Relaxed crystal structures

Ni2Fe2O3(TeO3)2 (P321), relaxed in r2SCAN+U+rVV10:
{"group": "P321", "cell": {"a": 5.036, "c": 8.791}, "sites": [["Ni", "2c", 0, 0, 0.1462], ["Fe", "2d", "1/3", "2/3", 0.1022], ["Te", "2d", "2/3", "1/3", 0.3577], ["O", "3e", 0.3213, 0, 0], ["O", "6g", 0.0095, 0.661, 0.2652]]}

Ni2Fe6O9(TeO3)2 (R32), relaxed in r2SCAN+U+rVV10:
{"group": "R32", "cell": {"a": 5.038, "c": 40.11}, "sites": [["Fe", "6c", 0, 0, 0.0359], ["Fe", "6c", "1/3", "2/3", 0.0211], ["Fe", "6c", "2/3", "1/3", 0.0793], ["Ni", "6c", "1/3", "2/3", 0.0893], ["Te", "6c", 0, 0, 0.1356], ["O", "9d", 0.306, 0, 0], ["O", "18f", 0.0172, 0.6609, 0.057], ["O", "18f", 0.9836, 0.3258, 0.1151]]}

Ba2Pb2NiFe2O8 (I4/mmm), relaxed in r2SCAN+U+rVV10:
{"group": "I4/mmm", "cell": {"a": 3.946, "c": 29.544}, "sites": [["Ni", "2a", 0, 0, 0], ["Fe", "4e", 0, 0, 0.1418], ["Ba", "4e", 0.5, 0.5, 0.06], ["Pb", "4e", 0.5, 0.5, 0.2046], ["O", "4c", 0, 0.5, 0], ["O", "4e", 0, 0, 0.0817], ["O", "8g", 0, 0.5, 0.1635]]}

Ni2Fe2O3(SeO3)2 (P321), relaxed in r2SCAN+U+rVV10:
{"group": "P321", "cell": {"a": 4.956, "c": 8.41}, "sites": [["Ni", "2c", 0, 0, 0.1561], ["Fe", "2d", "1/3", "2/3", 0.1079], ["Se", "2d", "2/3", "1/3", 0.3617], ["O", "3e", 0.3185, 0, 0], ["O", "6g", 0.9911, 0.6404, 0.2779]]}

Ni2Fe10O15(SeO3)2 (R32), relaxed in r2SCAN+U+rVV10:
{"group": "R32", "cell": {"a": 5.011, "c": 52.533}, "sites": [["Fe", "6c", 0, 0, 0.0276], ["Fe", "6c", "2/3", "1/3", 0.0162], ["Fe", "6c", "1/3", "2/3", 0.0601], ["Fe", "6c", "2/3", "1/3", 0.0713], ["Fe", "6c", 0, 0, 0.1044], ["Ni", "6c", "1/3", "2/3", 0.1125], ["Se", "6c", "2/3", "1/3", 0.1449], ["O", "9d", 0.6948, 0, 0], ["O", "18f", 0.973, 0.3349, 0.0437], ["O", "18f", 0.025, 0.674, 0.0874], ["O", "18f", 0.345, 0.0297, 0.1314]]}

BaNi2Fe8O13(TeO3)2 (R3), relaxed in r2SCAN+U+rVV10:
{"group": "R3", "cell": {"a": 5.086, "c": 53.522}, "sites": [["Ba", "3a", "1/3", "2/3", -0.0001], ["Fe", "3a", 0, 0, 0.0349], ["Fe", "3a", 0, 0, 0.965], ["Fe", "3a", "2/3", "1/3", 0.06], ["Fe", "3a", "2/3", "1/3", 0.9399], ["Fe", "3a", "1/3", "2/3", 0.0678], ["Fe", "3a", "1/3", "2/3", 0.9321], ["Fe", "3a", 0, 0, 0.1022], ["Fe", "3a", 0, 0, 0.8976], ["Ni", "3a", "2/3", "1/3", 0.1096], ["Ni", "3a", "2/3", "1/3", 0.8904], ["Te", "3a", "1/3", "2/3", 0.1438], ["Te", "3a", "1/3", "2/3", 0.8562], ["O", "3a", 0, 0, 0], ["O", "9b", 0.0148, 0.6516, 0.0429], ["O", "9b", 0.3485, -0.0148, 0.9571], ["O", "9b", 0.9815, 0.3282, 0.0854], ["O", "9b", 0.672, 0.0185, 0.9146], ["O", "9b", 0.6742, 0.9919, 0.1287], ["O", "9b", 0.0081, 0.3259, 0.8713]]}

Ni4Al2O7 (P-3m1), relaxed in r2SCAN+U+rVV10:
{"group": "P-3m1", "cell": {"a": 2.983, "c": 16.31}, "sites": [["Ni", "2d", "1/3", "2/3", 0.0729], ["Ni", "2c", 0, 0, 0.2192], ["Al", "2d", "1/3", "2/3", 0.3912], ["O", "1a", 0, 0, 0], ["O", "2d", "2/3", "1/3", 0.1459], ["O", "2d", "1/3", "2/3", 0.2875], ["O", "2d", "2/3", "1/3", 0.4262]]}

Ni2Fe10O15(SeO3)2 (P321), relaxed in r2SCAN+U+rVV10:
{"group": "P321", "cell": {"a": 5.01, "c": 17.521}, "sites": [["Fe", "2c", 0, 0, 0.0827], ["Fe", "2d", "2/3", "1/3", 0.0486], ["Fe", "2d", "1/3", "2/3", 0.1803], ["Fe", "2d", "2/3", "1/3", 0.2137], ["Fe", "2c", 0, 0, 0.3133], ["Ni", "2d", "1/3", "2/3", 0.3372], ["Se", "2d", "2/3", "1/3", 0.4343], ["O", "3e", 0.6948, 0, 0], ["O", "6g", 0.973, 0.3349, 0.1311], ["O", "6g", 0.025, 0.6742, 0.262], ["O", "6g", 0.3452, 0.0297, 0.3941]]}

Ni2Fe10O15(SeO3)2 (R-3c), relaxed in r2SCAN+U+rVV10:
{"group": "R-3c", "cell": {"a": 5.04, "c": 99.525}, "sites": [["Ni", "12c", "1/3", "2/3", 0.0018], ["Se", "12c", 0, 0, 0.0192], ["Fe", "12c", "2/3", "1/3", 0.0298], ["Fe", "12c", "1/3", "2/3", 0.0464], ["Fe", "12c", 0, 0, 0.0511], ["Fe", "12c", "2/3", "1/3", 0.0688], ["Fe", "12c", "1/3", "2/3", 0.075], ["O", "36f", 0.3384, 0.3089, 0.0117], ["O", "36f", 0.3244, 0.0027, 0.0376], ["O", "36f", 0.028, 0.6715, 0.0604], ["O", "18e", 0.6955, 0, 0.25]]}
